Relaxed structures from a DFT study of gaseous Ru(CO)4; name: tetracarbonylruthenium

They can include metastable forms and fragments. An ion may have rearranged or come apart. Learned potentials proposed many of the starting structures.

The neutral form of Ru(CO)4 (4 C, 4 O and 1 Ru atoms, singlet), relaxed in ωB97X-D3(BJ):
9
pbc="F F F"
Ru -0.241 -0.274 0.021
C -1.203 0.578 1.486
O -1.787 1.043 2.339
C 1.255 -0.608 1.162
O 2.215 -0.636 1.779
C -0.859 1.061 -1.2
O -1.062 1.952 -1.883
C 0.608 -1.257 -1.432
O 1.075 -1.858 -2.272

The cation of Ru(CO)4 (4 C, 4 O and 1 Ru atoms, charge +1, doublet), relaxed in ωB97X-D3(BJ):
9
pbc="F F F"
Ru 0 0 0
C -0.934 0.904 1.52
O -1.456 1.411 2.372
C 1.233 -0.9 1.292
O 1.924 -1.405 2.017
C -1.232 0.902 -1.292
O -1.923 1.406 -2.017
C 0.933 -0.906 -1.52
O 1.456 -1.412 -2.373

The anion of Ru(CO)4 (4 C, 4 O and 1 Ru atoms, charge -1, doublet), relaxed in ωB97X-D3(BJ):
9
pbc="F F F"
Ru -0.153 -0.18 0.02
C -1.331 0.301 1.448
O -2.039 0.598 2.316
C 1.434 -0.24 1.034
O 2.438 -0.174 1.609
C -0.606 1.226 -1.152
O -0.781 2.142 -1.841
C 0.36 -1.453 -1.312
O 0.677 -2.219 -2.12
